Crystal record: LiFe2SiP (I4mm)

This crystal was built from CaFe2SiP (I4mm; itself a constructed crystal) by replacing Ca by Cd, then replacing Cd by Li.

Method
The geometry is from r2SCAN (our DFT code, 500 eV cutoff) under symmetry constraints. Single-point runs followed with RPA@r2SCAN (VASP). Values from PBEsol (our DFT code) and the machine-learned potential SevenNet-l3i5 follow a separate relaxation.

Computing times, on virtual CPUs of a shared AMD EPYC server
Method | k-points | One run
r2SCAN (our DFT code) | 11×11×11 | 56 s on 1 CPU
PBEsol (our DFT code) | 11×11×11 | 44 s on 1 CPU
r2SCAN+rVV10 (our DFT code) | 11×11×11 | 54 s on 1 CPU
RPA@r2SCAN (VASP) | n/a | not given
SevenNet-l3i5 | n/a | under 1 s on 1 CPU
PBEsol+DMFT (w2dynamics) | 14×14×14 | not given
One run is the wall time to compute the 5-atom cell from scratch, at fixed geometry with those k-points, plus any analysis of its bands, orbitals and charges, which differs between methods. The RPA's time for a cell covers about twenty starts of its program, on the primitive cell and several k-meshes, which count as one run. DMFT's k-points and times are for primitive cells, which can have fewer atoms, and one run covers its bands and all the iterations of its loop.

The properties listed below are for a state with no moment on Fe. The formation energy's elemental references include orthorhombic P. The RPA's numerical error is about 5 meV per atom in a crystal with a clear gap and 15 in one without, or at times three times that, so it doesn't resolve smaller differences. Its formation energies count from magnetic elements whose own energies can be 0.1 to 0.2 eV per atom off. The density of states is a broadened average over interpolated bands, and can be 20% or more from the value at the Fermi level itself.

Properties
Property | r2SCAN | PBEsol | RPA@r2SCAN | SevenNet-l3i5
Formation energy (eV/atom) | −0.255 | −0.499 | −0.332 | −0.451
Volume per atom (Å³) | 12.97 | 12.84 | n/a | 13.41
Bulk modulus (GPa) | n/a | 142 | n/a | 153
Density of states at E_F (states/eV per atom) | 0.48 | 0.56 | n/a | n/a
Shear modulus (GPa) | n/a | 61 | n/a | 57
Debye temperature from elasticity (K) | n/a | 519 | n/a | 508

It has no band gap in r2SCAN, and the states at the Fermi level are mainly Fe d. Dynamical mean-field theory (PBEsol+DMFT in w2dynamics; U = 6.6 eV and J = 0.82 eV on Fe d; a static U of 2 eV on P p) describes the paramagnet at 600 K. Such results depend on U and J, and some true Mott insulators stay metals. The paramagnet is a Fermi liquid. It has a mass enhancement of 1.5 and no large unscreened d moment.

Stability
At 0 K, r2SCAN finds no imaginary vibration at the zone centre.

Structure
{"space_group": "I4mm (No. 107)", "abc_angstrom": [3.76, 3.76, 9.176], "angles": [90, 90, 90], "sites": [["Si", "2a", 0, 0, 0.6244], ["P", "2a", 0, 0, 0.3714], ["Li", "2a", 0, 0, 0.0042], ["Fe", "4b", 0, 0.5, 0.2554]]}